Relaxed surfaces of Ba4Zr3TiO12 (P4/mmm)

Miller indices refer to the conventional cell with roughly a = 4.2 Å, c = 16.8 Å. A slab's termination, or an adsorbate's site, needn't be the most stable one. Unless it was free, the lattice is the bulk crystal's, which may come from another functional.

A (201) slab with H added as an adsorbate (32 Ba, 1 H, 96 O, 8 Ti and 24 Zr atoms, net moment 0.3 μB), relaxed in RPBE with the first 92 atoms held:
161
Lattice="8.4453 0 0 0 33.8568 0 0 0 24.1795" pbc="T T F"
O 0.11 20.192 6.675
O 4.116 20.215 6.673
O 2.392 3.004 6.919
O 6.07 3.027 6.922
Ba 4.304 5.248 6.889
Zr 6.351 20.202 6.937
O 6.343 22.106 6.917
Zr 2.117 19.802 6.961
O 6.341 17.927 7.248
Ba 0.033 1.042 7.333
Ba 4.255 1.109 7.312
O 2.124 17.897 7.255
O 0.024 15.821 7.485
O 4.215 15.824 7.486
O 2.038 32.735 7.511
O 6.389 32.724 7.511
Zr 2.114 15.74 7.591
Zr 6.336 15.919 7.558
O 2.135 13.711 7.827
O 6.35 13.72 7.826
Ba 8.443 30.764 7.848
Ba 4.231 30.705 7.869
O 0.037 11.611 7.989
O 4.239 11.589 7.996
Zr 2.118 11.601 8.11
Zr 6.344 11.686 8.096
O 2.14 28.561 8.053
O 6.302 28.573 8.05
O 2.161 9.461 8.296
O 6.427 9.492 8.327
Ba 4.22 26.525 8.447
O 4.46 7.488 8.476
Ba 0.002 26.496 8.461
O 6.379 5.596 8.6
O 2.261 5.663 8.574
O 0.107 7.539 8.706
Ba 4.36 22.623 8.664
O 2.111 24.542 8.703
O 6.332 24.603 8.749
Zr 2.109 3.498 8.794
Zr 6.401 3.506 8.809
Ti 1.908 7.625 8.78
Ti 6.27 7.661 8.775
Ba 8.347 22.617 8.781
O 2.118 20.374 8.862
O 0.031 3.314 8.986
O 6.329 20.247 8.958
O 4.236 3.536 9.091
O 2.111 1.336 9.281
O 6.334 1.336 9.281
Ba 0 18.268 9.28
Ba 4.223 18.268 9.28
O 2.111 16.138 9.548
O 6.334 16.138 9.548
O 0 33.067 9.548
Zr 2.111 33.067 9.548
O 4.223 33.067 9.548
Zr 6.334 33.067 9.548
Ba 0 14.009 9.816
Ba 4.223 14.009 9.816
O 2.111 30.941 9.815
O 6.334 30.941 9.815
O 2.111 11.9 10.081
O 6.334 11.9 10.081
O 0 28.828 10.081
Zr 2.111 28.827 10.081
O 4.223 28.828 10.081
Zr 6.334 28.827 10.081
Ba 0 9.749 10.351
Ba 4.223 9.749 10.351
O 2.111 26.677 10.351
O 6.334 26.677 10.351
O 2.111 7.806 10.596
O 6.334 7.806 10.596
O 0 24.734 10.596
Ti 2.111 24.734 10.596
O 4.223 24.734 10.596
Ti 6.334 24.734 10.596
Ba 0 5.863 10.84
Ba 4.223 5.863 10.84
O 2.111 22.792 10.84
O 6.334 22.792 10.84
O 2.111 3.712 11.11
O 6.334 3.712 11.11
O 0 20.64 11.11
Zr 2.111 20.641 11.11
O 4.223 20.64 11.11
Zr 6.334 20.641 11.11
Ba 0 1.603 11.375
Ba 4.223 1.603 11.375
O 2.111 18.528 11.376
O 6.334 18.528 11.376
O 0 16.415 11.643
O 2.101 33.297 11.748
O 6.34 33.326 11.744
Zr 2.11 16.421 11.78
O 4.221 16.428 11.758
Zr 6.335 16.427 11.762
O 2.099 14.295 12.011
O 6.346 14.3 12.011
Ba 0.022 31.262 12.106
Ba 4.194 31.272 12.082
O 4.22 12.217 12.18
Zr 2.129 12.156 12.312
Zr 6.328 12.167 12.308
O 8.443 12.175 12.305
Ba 4.21 26.993 12.302
O 6.322 28.998 12.346
O 2.121 29.08 12.298
Ba 0.012 26.978 12.39
O 2.111 10.035 12.482
O 6.269 10.053 12.509
O 8.294 8.058 12.704
O 2.089 25.074 12.746
O 4.168 8.11 12.77
O 6.387 25.175 12.837
Ti 2.327 8.046 12.94
Ba 4.214 22.828 12.865
O 2.027 6.065 13.002
Ti 6.407 8.079 12.963
Zr 2.141 3.899 13.055
Zr 6.298 3.941 13.059
O 6.393 6.038 13.058
O 2.17 20.841 13.14
O 6.27 20.776 13.146
O 4.218 3.944 13.208
Ba 0.026 22.91 13.305
O 2.081 1.831 13.402
O 6.363 1.845 13.425
Ba 8.423 18.783 13.351
Ba 4.247 18.861 13.353
O 0.009 4.065 13.481
Zr 2.109 33.612 13.703
Zr 6.332 33.675 13.687
O 1.988 16.695 13.773
O 6.449 16.714 13.765
O 8.438 33.544 13.846
O 4.222 33.605 13.824
Ba 4.23 14.452 13.937
Ba 0 14.625 13.909
O 2.154 31.445 14.005
O 6.271 31.45 13.988
O 2.21 12.413 14.317
O 6.206 12.437 14.314
Zr 2.107 29.367 14.26
Zr 6.328 29.495 14.262
Ba 0.076 10.338 14.398
O 4.242 29.21 14.425
O 8.417 29.437 14.388
Ba 4.302 10.288 14.496
Ti 2.312 25.45 14.566
O 1.852 27.274 14.647
O 1.973 8.391 14.682
O 6.494 8.425 14.73
O 4.199 25.201 14.7
Ti 6.057 25.253 14.659
Ba 0.054 6.427 14.79
O 6.754 27.126 15.079
O 6.676 23.765 15.201
O 1.303 24.252 15.279
H 7.619 27.214 15.517

A (201) slab (32 Ba, 96 O, 8 Ti and 24 Zr atoms), relaxed in RPBE with the first 92 atoms held:
160
Lattice="8.4453 0 0 0 33.8568 0 0 0 24.1795" pbc="T T F"
O 0.11 20.192 6.675
O 4.116 20.215 6.673
O 2.392 3.004 6.919
O 6.07 3.027 6.922
Ba 4.304 5.248 6.889
Zr 6.351 20.202 6.937
O 6.343 22.106 6.917
Zr 2.117 19.802 6.961
O 6.341 17.927 7.248
Ba 0.033 1.042 7.333
Ba 4.255 1.109 7.312
O 2.124 17.897 7.255
O 0.024 15.821 7.485
O 4.215 15.824 7.486
O 2.038 32.735 7.511
O 6.389 32.724 7.511
Zr 2.114 15.74 7.591
Zr 6.336 15.919 7.558
O 2.135 13.711 7.827
O 6.35 13.72 7.826
Ba 8.443 30.764 7.848
Ba 4.231 30.705 7.869
O 0.037 11.611 7.989
O 4.239 11.589 7.996
Zr 2.118 11.601 8.11
Zr 6.344 11.686 8.096
O 2.14 28.561 8.053
O 6.302 28.573 8.05
O 2.161 9.461 8.296
O 6.427 9.492 8.327
Ba 4.22 26.525 8.447
O 4.46 7.488 8.476
Ba 0.002 26.496 8.461
O 6.379 5.596 8.6
O 2.261 5.663 8.574
O 0.107 7.539 8.706
Ba 4.36 22.623 8.664
O 2.111 24.542 8.703
O 6.332 24.603 8.749
Zr 2.109 3.498 8.794
Zr 6.401 3.506 8.809
Ti 1.908 7.625 8.78
Ti 6.27 7.661 8.775
Ba 8.347 22.617 8.781
O 2.118 20.374 8.862
O 0.031 3.314 8.986
O 6.329 20.247 8.958
O 4.236 3.536 9.091
O 2.111 1.336 9.281
O 6.334 1.336 9.281
Ba 0 18.268 9.28
Ba 4.223 18.268 9.28
O 2.111 16.138 9.548
O 6.334 16.138 9.548
O 0 33.067 9.548
Zr 2.111 33.067 9.548
O 4.223 33.067 9.548
Zr 6.334 33.067 9.548
Ba 0 14.009 9.816
Ba 4.223 14.009 9.816
O 2.111 30.941 9.815
O 6.334 30.941 9.815
O 2.111 11.9 10.081
O 6.334 11.9 10.081
O 0 28.828 10.081
Zr 2.111 28.827 10.081
O 4.223 28.828 10.081
Zr 6.334 28.827 10.081
Ba 0 9.749 10.351
Ba 4.223 9.749 10.351
O 2.111 26.677 10.351
O 6.334 26.677 10.351
O 2.111 7.806 10.596
O 6.334 7.806 10.596
O 0 24.734 10.596
Ti 2.111 24.734 10.596
O 4.223 24.734 10.596
Ti 6.334 24.734 10.596
Ba 0 5.863 10.84
Ba 4.223 5.863 10.84
O 2.111 22.792 10.84
O 6.334 22.792 10.84
O 2.111 3.712 11.11
O 6.334 3.712 11.11
O 0 20.64 11.11
Zr 2.111 20.641 11.11
O 4.223 20.64 11.11
Zr 6.334 20.641 11.11
Ba 0 1.603 11.375
Ba 4.223 1.603 11.375
O 2.111 18.528 11.376
O 6.334 18.528 11.376
O 0 16.419 11.649
O 4.22 16.422 11.75
O 2.101 33.333 11.733
O 6.342 33.336 11.734
Zr 2.111 16.426 11.782
Zr 6.335 16.431 11.766
O 2.092 14.296 12.005
O 6.344 14.299 12
Ba 4.225 31.255 12.134
Ba 8.444 31.253 12.131
O 4.217 12.225 12.187
Zr 2.129 12.161 12.315
Zr 6.329 12.168 12.307
O 8.441 12.175 12.3
O 2.134 29.08 12.274
O 6.308 29.086 12.275
Ba 4.228 27.059 12.371
O 2.107 10.041 12.484
O 6.25 10.06 12.514
Ba 8.442 27.015 12.5
O 8.287 8.084 12.708
O 2.073 25.061 12.737
O 4.166 8.115 12.776
O 6.383 25.054 12.753
Ti 2.335 8.04 12.949
Ba 4.202 22.883 12.864
O 2.011 6.096 13.002
Ti 6.416 8.056 12.974
Zr 2.145 3.886 13.058
Zr 6.299 3.905 13.064
O 6.4 6.068 13.065
O 2.177 20.786 13.136
O 4.218 3.986 13.207
O 6.273 20.774 13.154
Ba 8.435 18.829 13.345
O 2.089 1.866 13.408
O 6.355 1.868 13.422
Ba 4.233 18.895 13.36
Ba 8.433 23.002 13.449
O 0.008 4.094 13.486
Zr 2.11 33.601 13.694
Zr 6.336 33.613 13.696
O 2.003 16.681 13.778
O 6.434 16.68 13.772
O -0.001 33.598 13.834
O 4.22 33.631 13.815
Ba 4.237 14.481 13.922
Ba 0 14.631 13.902
O 2.133 31.486 13.989
O 6.307 31.487 13.993
Zr 2.109 29.373 14.245
Zr 6.339 29.38 14.247
O 2.199 12.418 14.321
O 6.213 12.445 14.317
O 4.219 29.337 14.347
O 8.443 29.449 14.28
Ba 0.074 10.336 14.384
Ba 4.306 10.297 14.476
O 4.22 25.089 14.638
Ti 2.372 25.421 14.563
Ti 6.071 25.422 14.572
O 1.97 27.283 14.618
O 6.467 27.286 14.619
O 1.976 8.397 14.692
O 6.5 8.428 14.74
Ba 0.059 6.418 14.79
O 1.487 24.144 15.297
O 6.961 24.158 15.32

A (001) slab (8 Ba, 24 O, 2 Ti and 6 Zr atoms), relaxed in r2SCAN with the first 14 atoms held:
40
Lattice="4.1648 4.1648 0 -4.1648 4.1648 0 0 0 30.2382" pbc="T T F"
O -2.02 2.147 6.685
O -2.017 6.309 6.685
Ba -0.098 4.068 6.758
Ba 4.066 4.069 6.758
Ti 1.949 1.949 8.546
Ti 1.948 6.115 8.546
O 0.075 2.068 8.561
O -2.093 4.238 8.563
O 2.07 4.239 8.561
O 0.074 6.234 8.563
Ba 0 0 10.545
O -2.082 2.082 10.537
O 2.082 2.082 10.537
Ba 0 4.165 10.545
Zr -2.081 2.084 12.649
Zr 2.084 2.084 12.649
O 0.002 2.083 12.654
O -2.082 4.166 12.654
O 2.083 4.166 12.654
O 0.002 6.248 12.654
Ba 0.002 0.002 14.777
O -2.08 2.085 14.764
O 2.085 2.085 14.764
Ba 0.002 4.167 14.777
Zr -2.08 2.084 16.858
O 0.002 2.085 16.867
Zr 2.085 2.084 16.858
O -2.081 4.167 16.868
O 2.085 4.167 16.867
O 0.002 6.249 16.868
O -2.08 2.084 18.999
O 2.084 2.085 18.999
Ba 0.003 0.002 19.079
Ba 0.002 4.167 19.079
Zr -2.08 2.084 20.991
O 0.002 2.083 21.026
Zr 2.085 2.084 20.991
O -2.079 4.167 21.026
O 2.082 4.167 21.027
O 0.002 6.251 21.026

A (001) slab (8 Ba, 24 O, 2 Ti and 6 Zr atoms), relaxed in r2SCAN with the first 16 atoms held:
40
Lattice="4.1648 4.1648 0 -4.1648 4.1648 0 0 0 30.2382" pbc="T T F"
Zr -2.082 2.082 6.72
O -0.001 2.075 6.686
Zr 2.083 2.083 6.72
O -2.077 4.165 6.686
O 2.074 4.165 6.685
O -0.001 6.254 6.686
Ba 0 0 8.639
Ba 0 4.165 8.639
O 2.081 2.083 8.713
O 2.082 6.247 8.713
Zr -2.082 2.082 10.847
O 0 2.082 10.847
Zr 2.082 2.082 10.847
O -2.082 4.165 10.847
O 2.082 4.165 10.847
O 0 6.247 10.847
Ba 0 0 12.927
O -2.083 2.082 12.942
O 2.082 2.082 12.942
Ba 0 4.165 12.927
O -0.002 2.075 15.045
O -2.091 4.162 15.044
O 2.074 4.163 15.045
O -0.003 6.239 15.044
Zr 2.076 2.076 15.059
Zr 2.076 6.241 15.06
Ba -0.039 4.127 17.117
Ba 4.127 4.126 17.117
O -2.047 2.119 17.175
O -2.046 6.282 17.175
O 0.076 2.063 19.13
O -2.099 4.24 19.133
O 2.065 4.239 19.13
O 0.076 6.229 19.133
Ti 1.943 1.945 19.157
Ti 1.943 6.108 19.157
Ba -0.099 4.067 20.931
Ba 4.066 4.068 20.931
O -2.015 2.144 21.013
O 2.145 2.148 21.013

A (001) slab with H added as an adsorbate (8 Ba, 1 H, 24 O, 2 Ti and 6 Zr atoms, net moment 1 μB), relaxed in r2SCAN with the first 14 atoms held:
41
Lattice="4.1648 4.1648 0 -4.1648 4.1648 0 0 0 30.2382" pbc="T T F"
O -2.02 2.147 6.685
O -2.017 6.309 6.685
Ba -0.098 4.068 6.758
Ba 4.066 4.069 6.758
Ti 1.949 1.949 8.546
Ti 1.948 6.115 8.546
O 0.075 2.068 8.561
O -2.093 4.238 8.563
O 2.07 4.239 8.561
O 0.074 6.234 8.563
Ba 0 0 10.545
O -2.082 2.082 10.537
O 2.082 2.082 10.537
Ba 0 4.165 10.545
Zr -2.087 2.087 12.59
Zr 2.086 2.088 12.59
O -0.004 6.255 12.637
O -0.004 2.084 12.676
O -2.094 4.169 12.842
O 2.066 4.169 12.842
Ba -0.003 0.007 14.695
Ba -0.004 4.17 14.698
O -2.033 6.248 14.842
O 2.029 6.247 14.842
O -0.005 2.091 16.832
Zr -2.08 2.088 16.856
Zr 2.073 2.088 16.856
O -0.005 6.242 17.009
O -2.096 4.168 17.163
O 2.078 4.168 17.167
Ba -0.003 0.011 18.97
Ba -0.004 4.174 18.999
O -1.918 2.085 19.149
O 1.901 2.081 19.147
O -0.014 6.317 20.92
Zr -2.017 6.266 21.094
Zr 1.995 6.265 21.095
O -2.04 4.138 21.443
O 1.981 4.137 21.437
O -0.015 1.765 21.492
H -0.003 0.862 21.855

A (001) slab with H added as an adsorbate (8 Ba, 1 H, 24 O, 2 Ti and 6 Zr atoms, net moment 1 μB), relaxed in r2SCAN with the first 16 atoms held:
41
Lattice="4.1648 4.1648 0 -4.1648 4.1648 0 0 0 30.2382" pbc="T T F"
Zr -2.082 2.082 6.72
O -0.001 2.075 6.686
Zr 2.083 2.083 6.72
O -2.077 4.165 6.686
O 2.074 4.165 6.685
O -0.001 6.254 6.686
Ba 0 0 8.639
Ba 0 4.165 8.639
O 2.081 2.083 8.713
O 2.082 6.247 8.713
Zr -2.082 2.082 10.847
O 0 2.082 10.847
Zr 2.082 2.082 10.847
O -2.082 4.165 10.847
O 2.082 4.165 10.847
O 0 6.247 10.847
O -2.082 2.084 12.948
O 2.081 2.082 12.94
Ba -0.002 4.164 12.943
Ba 4.163 4.164 12.944
O 0.016 2.091 15.042
Zr 2.078 2.083 15.01
O 0.006 6.239 15.037
O -2.035 4.173 15.109
O 2.148 4.158 15.105
Zr 2.078 6.247 15.099
Ba 0 0 17.204
Ba -0.002 4.166 17.206
O -2.075 6.249 17.168
O 2.081 6.246 17.195
Ti 2.08 2.086 18.998
O 0.099 2.08 19.179
O -0.08 6.245 19.205
Ti -2.079 2.083 19.257
O 2.09 4.037 19.273
O -2.072 4.285 19.277
Ba -4.159 4.164 20.956
Ba -0.005 4.165 20.962
O -2.043 2.075 21.113
O -2.058 6.206 21.649
H 2.042 2.139 22.605

A (001) slab with H added as an adsorbate (8 Ba, 1 H, 24 O, 2 Ti and 6 Zr atoms, net moment 1 μB), relaxed in r2SCAN with the first 16 atoms held:
41
Lattice="4.1648 4.1648 0 -4.1648 4.1648 0 0 0 30.2382" pbc="T T F"
Zr -2.082 2.082 6.72
O -0.001 2.075 6.686
Zr 2.083 2.083 6.72
O -2.077 4.165 6.686
O 2.074 4.165 6.685
O -0.001 6.254 6.686
Ba 0 0 8.639
Ba 0 4.165 8.639
O 2.081 2.083 8.713
O 2.082 6.247 8.713
Zr -2.082 2.082 10.847
O 0 2.082 10.847
Zr 2.082 2.082 10.847
O -2.082 4.165 10.847
O 2.082 4.165 10.847
O 0 6.247 10.847
O -2.078 2.079 12.947
O 2.083 2.085 12.945
Ba -0.011 4.163 12.928
Ba 4.154 4.164 12.928
Zr 2.068 2.077 15.048
O -1.906 4.164 15.03
O 2.265 4.161 15.042
O 0.045 2.081 15.076
O 0.04 6.241 15.07
Zr 2.064 6.239 15.084
Ba -0.048 4.129 17.149
Ba 4.13 4.142 17.148
O -2.051 2.122 17.193
O -2.043 6.264 17.179
Ti 1.988 1.989 19.08
O 0.141 2.064 19.174
O -1.994 4.248 19.205
O 2.173 4.224 19.178
Ti 1.95 6.126 19.21
O 0.074 6.207 19.197
O -1.99 2.162 21.032
Ba -0.071 4.072 21.031
Ba 4.131 4.132 21.011
O 2.145 2.256 21.23
H -2.15 6.038 22.131

A (001) slab with H added as an adsorbate (8 Ba, 1 H, 24 O, 2 Ti and 6 Zr atoms), relaxed in r2SCAN with the first 16 atoms held:
41
Lattice="4.1648 4.1648 0 -4.1648 4.1648 0 0 0 30.2382" pbc="T T F"
Zr -2.082 2.082 6.72
O -0.001 2.075 6.686
Zr 2.083 2.083 6.72
O -2.077 4.165 6.686
O 2.074 4.165 6.685
O -0.001 6.254 6.686
Ba 0 0 8.639
Ba 0 4.165 8.639
O 2.081 2.083 8.713
O 2.082 6.247 8.713
Zr -2.082 2.082 10.847
O 0 2.082 10.847
Zr 2.082 2.082 10.847
O -2.082 4.165 10.847
O 2.082 4.165 10.847
O 0 6.247 10.847
Ba -0.002 0.001 12.936
O -2.082 2.081 12.944
Ba -0.001 4.165 12.937
O -2.08 6.245 12.943
Zr 2.079 2.086 15.024
Zr -2.087 2.087 15.086
O 0.005 2.088 15.05
O -2.086 4.171 15.055
O 2.083 4.16 15.051
O -0.006 6.247 15.055
Ba -0.029 0.032 17.174
Ba -0.014 4.183 17.173
O -2.068 6.227 17.186
O 2.109 6.218 17.175
Ti 2.037 2.137 19.039
O 0.091 2.101 19.17
Ti -2.161 2.177 19.205
O 2.063 4.063 19.165
O -2.103 4.164 19.18
O -0.008 6.267 19.177
Ba -0.058 0.061 20.975
Ba -0.018 4.198 20.973
O 2.144 6.169 21.008
O -1.996 6.163 21.276
H 2.004 2.156 22.218

A (001) slab (8 Ba, 24 O, 2 Ti and 6 Zr atoms), relaxed in r2SCAN with the first 16 atoms held:
40
Lattice="4.1648 4.1648 0 -4.1648 4.1648 0 0 0 30.2382" pbc="T T F"
Zr -2.082 2.082 6.72
O -0.001 2.075 6.686
Zr 2.083 2.083 6.72
O -2.077 4.165 6.686
O 2.074 4.165 6.685
O -0.001 6.254 6.686
Ba 0 0 8.639
Ba 0 4.165 8.639
O 2.081 2.083 8.713
O 2.082 6.247 8.713
Zr -2.082 2.082 10.847
O 0 2.082 10.847
Zr 2.082 2.082 10.847
O -2.082 4.165 10.847
O 2.082 4.165 10.847
O 0 6.247 10.847
O -2.084 2.085 12.941
O 2.08 2.084 12.942
Ba -4.163 4.164 12.928
Ba 0 4.164 12.928
O -0.002 2.078 15.047
O -2.077 4.167 15.046
O 2.078 4.168 15.044
O -0.002 6.252 15.044
Zr -2.079 2.079 15.059
Zr -2.079 6.245 15.059
Ba -4.127 4.13 17.115
Ba 0.034 4.129 17.116
O -2.127 2.127 17.174
O 2.04 2.127 17.173
O -0.081 2.067 19.125
O -2.069 4.247 19.125
O 2.092 4.244 19.128
O -0.08 6.237 19.128
Ti -1.945 1.945 19.152
Ti -1.944 6.112 19.151
Ba -4.059 4.062 20.933
Ba 0.104 4.062 20.932
O -2.158 2.16 21.008
O 2.006 2.158 21.008

A (001) slab with H2O added as an adsorbate (8 Ba, 2 H, 25 O, 2 Ti and 6 Zr atoms), relaxed in r2SCAN with the first 16 atoms held:
43
Lattice="4.1648 4.1648 0 -4.1648 4.1648 0 0 0 30.2382" pbc="T T F"
Zr -2.082 2.082 6.72
O -0.001 2.075 6.686
Zr 2.083 2.083 6.72
O -2.077 4.165 6.686
O 2.074 4.165 6.685
O -0.001 6.254 6.686
Ba 0 0 8.639
Ba 0 4.165 8.639
O 2.081 2.083 8.713
O 2.082 6.247 8.713
Zr -2.082 2.082 10.847
O 0 2.082 10.847
Zr 2.082 2.082 10.847
O -2.082 4.165 10.847
O 2.082 4.165 10.847
O 0 6.247 10.847
O -2.073 2.085 12.944
O 2.072 2.085 12.945
Ba -0.001 4.163 12.933
Ba 4.164 4.163 12.933
O -2.098 4.161 15.025
O 2.114 4.167 15.025
O 0.004 6.214 15.041
Zr 2.076 6.241 15.039
O -0.003 2.101 15.091
Zr -2.088 6.241 15.082
O -2.103 2.131 17.184
Ba -0.04 4.143 17.152
O -2.004 6.289 17.179
Ba -0.035 8.268 17.15
O 0.042 2.031 19.053
O 2.155 4.276 19.11
Ti 2.007 6.118 19.08
Ti 1.881 1.931 19.184
O -2.016 4.229 19.168
O 0.182 6.211 19.248
O 2.002 2.232 20.97
O -1.764 2.089 21.124
Ba -0.053 4.158 21.082
Ba -0.128 8.182 21.105
H 1.726 6.221 21.874
O 0.466 6.169 22.818
H 0.712 6.155 23.745

A (001) slab with H2O added as an adsorbate (8 Ba, 2 H, 25 O, 2 Ti and 6 Zr atoms), relaxed in r2SCAN with the first 16 atoms held:
43
Lattice="4.1648 4.1648 0 -4.1648 4.1648 0 0 0 30.2382" pbc="T T F"
Zr -2.082 2.082 6.72
O -0.001 2.075 6.686
Zr 2.083 2.083 6.72
O -2.077 4.165 6.686
O 2.074 4.165 6.685
O -0.001 6.254 6.686
Ba 0 0 8.639
Ba 0 4.165 8.639
O 2.081 2.083 8.713
O 2.082 6.247 8.713
Zr -2.082 2.082 10.847
O 0 2.082 10.847
Zr 2.082 2.082 10.847
O -2.082 4.165 10.847
O 2.082 4.165 10.847
O 0 6.247 10.847
O -2.081 2.1 12.946
Ba -0.011 4.163 12.931
Ba 4.161 4.164 12.927
O -2.081 6.235 12.945
Zr 2.062 2.079 15.042
O 2.279 4.159 14.989
O 0.043 2.088 15.066
O -1.926 4.165 15.057
O 0.035 6.219 15.069
Zr 2.061 6.235 15.086
O -2.05 2.064 17.187
O 2.112 2.186 17.189
Ba -0.038 4.12 17.156
Ba 4.117 4.125 17.164
O -2.002 4.28 19.014
O 0.138 2.037 19.142
Ti -2.198 6.099 19.071
Ti 1.932 6.115 19.207
O 0.07 6.211 19.171
O 2.152 4.214 19.273
O -2.025 2.327 20.968
Ba -0.039 4.102 21.095
Ba 4.099 4.133 21.107
O -2.052 5.943 21.146
H 2.06 2.439 21.901
O 2.036 3.739 22.813
H 2.065 3.573 23.756

A (001) slab with H2O added as an adsorbate (8 Ba, 2 H, 25 O, 2 Ti and 6 Zr atoms), relaxed in r2SCAN with the first 16 atoms held:
43
Lattice="4.1648 4.1648 0 -4.1648 4.1648 0 0 0 30.2382" pbc="T T F"
Zr -2.082 2.082 6.72
O -0.001 2.075 6.686
Zr 2.083 2.083 6.72
O -2.077 4.165 6.686
O 2.074 4.165 6.685
O -0.001 6.254 6.686
Ba 0 0 8.639
Ba 0 4.165 8.639
O 2.081 2.083 8.713
O 2.082 6.247 8.713
Zr -2.082 2.082 10.847
O 0 2.082 10.847
Zr 2.082 2.082 10.847
O -2.082 4.165 10.847
O 2.082 4.165 10.847
O 0 6.247 10.847
O -2.079 2.079 12.944
O 2.071 2.087 12.945
Ba -0.014 4.162 12.922
Ba 4.148 4.163 12.923
O -1.935 4.162 14.988
O 2.192 4.164 15.007
O 0.021 2.064 15.091
Zr 2.056 2.07 15.066
Zr 2.049 6.241 15.065
O 0.02 6.262 15.054
Ba -0.05 4.109 17.128
Ba 4.099 4.138 17.128
O -2.089 2.142 17.186
O -2.03 6.275 17.184
O 0.118 2.027 19.119
O -2.031 4.221 19.144
O 2.132 4.262 19.113
Ti -2.188 6.091 19.157
Ti 1.888 6.122 19.156
O 0.052 6.191 19.166
O -2.034 2.123 21.037
O 2.112 2.164 21.035
Ba -0.073 3.952 20.989
Ba 4.045 4.22 20.97
H -0.783 6.201 22.241
H 0.848 6.204 22.217
O 0.04 6.163 22.806

A (001) slab with H2O added as an adsorbate (8 Ba, 2 H, 25 O, 2 Ti and 6 Zr atoms), relaxed in r2SCAN with the first 16 atoms held:
43
Lattice="4.1648 4.1648 0 -4.1648 4.1648 0 0 0 30.2382" pbc="T T F"
Zr -2.082 2.082 6.72
O -0.001 2.075 6.686
Zr 2.083 2.083 6.72
O -2.077 4.165 6.686
O 2.074 4.165 6.685
O -0.001 6.254 6.686
Ba 0 0 8.639
Ba 0 4.165 8.639
O 2.081 2.083 8.713
O 2.082 6.247 8.713
Zr -2.082 2.082 10.847
O 0 2.082 10.847
Zr 2.082 2.082 10.847
O -2.082 4.165 10.847
O 2.082 4.165 10.847
O 0 6.247 10.847
O -2.079 2.1 12.944
Ba -0.002 4.162 12.934
Ba 4.163 4.164 12.935
O -2.082 6.233 12.942
O 2.115 4.162 15.013
Zr -2.085 6.243 15.034
O -0.003 6.213 15.048
O 0.005 2.113 15.052
O -2.115 4.17 15.084
Zr 2.076 6.24 15.08
O -2.048 2.062 17.176
O 2.121 2.182 17.18
Ba -0.022 4.116 17.15
Ba 4.11 4.133 17.153
O -2.079 4.27 18.997
O 0.144 2.083 19.133
Ti -2.188 6.087 19.057
Ti 1.916 6.133 19.193
O 0.04 6.26 19.16
O 2.077 4.245 19.257
O -2.01 2.32 20.951
Ba -0.03 4.097 21.088
Ba 4.085 4.156 21.078
O -2.044 5.942 21.132
H 2.082 2.427 21.896
O 2.042 3.726 22.803
H 2.052 3.613 23.755

A (001) slab with NH3 added as an adsorbate (8 Ba, 3 H, 1 N, 24 O, 2 Ti and 6 Zr atoms), relaxed in r2SCAN with the first 14 atoms held:
44
Lattice="4.1648 4.1648 0 -4.1648 4.1648 0 0 0 30.2382" pbc="T T F"
O -2.02 2.147 6.685
O -2.017 6.309 6.685
Ba -0.098 4.068 6.758
Ba 4.066 4.069 6.758
Ti 1.949 1.949 8.546
Ti 1.948 6.115 8.546
O 0.075 2.068 8.561
O -2.093 4.238 8.563
O 2.07 4.239 8.561
O 0.074 6.234 8.563
Ba 0 0 10.545
O -2.082 2.082 10.537
O 2.082 2.082 10.537
Ba 0 4.165 10.545
O 0 2.165 12.642
Zr -2.079 6.242 12.644
O 0 6.165 12.64
Zr -2.079 2.089 12.655
O -2.19 4.166 12.651
O 2.158 4.165 12.732
O -2.077 2.148 14.769
Ba 0.012 4.165 14.793
Ba 4.161 4.165 14.779
O -2.073 6.185 14.763
O 0.004 2.04 16.836
Zr -2.077 6.249 16.849
O 0.002 6.291 16.842
Zr -2.076 2.082 16.881
O 2.023 4.164 16.88
O -2.043 4.169 17.069
O 2.082 2.181 18.991
O 2.09 6.16 19.005
Ba -4.129 4.163 19.088
Ba -0.011 4.167 19.085
O 0.004 2.086 20.982
Zr 2.094 2.104 20.981
O 0.006 6.246 20.967
Zr 2.099 6.214 21.065
O -2.084 4.196 21.237
O 2.093 4.147 21.427
H 1.023 7.177 23.446
N -2.323 2.414 23.459
H -1.547 2.957 23.817
H 1.676 5.778 24.054

A (001) slab with NH3 added as an adsorbate (8 Ba, 3 H, 1 N, 24 O, 2 Ti and 6 Zr atoms), relaxed in r2SCAN with the first 16 atoms held:
44
Lattice="4.1648 4.1648 0 -4.1648 4.1648 0 0 0 30.2382" pbc="T T F"
Zr -2.082 2.082 6.72
O -0.001 2.075 6.686
Zr 2.083 2.083 6.72
O -2.077 4.165 6.686
O 2.074 4.165 6.685
O -0.001 6.254 6.686
Ba 0 0 8.639
Ba 0 4.165 8.639
O 2.081 2.083 8.713
O 2.082 6.247 8.713
Zr -2.082 2.082 10.847
O 0 2.082 10.847
Zr 2.082 2.082 10.847
O -2.082 4.165 10.847
O 2.082 4.165 10.847
O 0 6.247 10.847
O -2.083 2.085 12.944
O 2.081 2.084 12.945
Ba -0.002 4.163 12.928
Ba 4.163 4.163 12.93
O -2.077 4.163 15.021
O 2.08 4.162 15.017
O -0.001 2.071 15.067
Zr -2.088 6.24 15.064
O -0.002 6.243 15.061
Zr 2.076 6.24 15.066
Ba -0.04 4.124 17.117
Ba -0.035 8.29 17.13
O -2.054 2.127 17.18
O 2.112 2.124 17.183
O 0.096 2.03 19.142
O 2.128 4.226 19.125
O -2.022 4.25 19.128
O 0.085 6.181 19.146
Ti 1.947 1.951 19.159
Ti 1.939 6.096 19.166
Ba -0.104 4.061 20.933
O -2.024 2.158 21.013
O 2.143 2.163 21.049
Ba -0.093 8.227 20.987
H 1.587 1.673 22.696
N 1.094 1.2 23.485
H 0.569 1.896 24.002
H -2.371 5.012 24.128
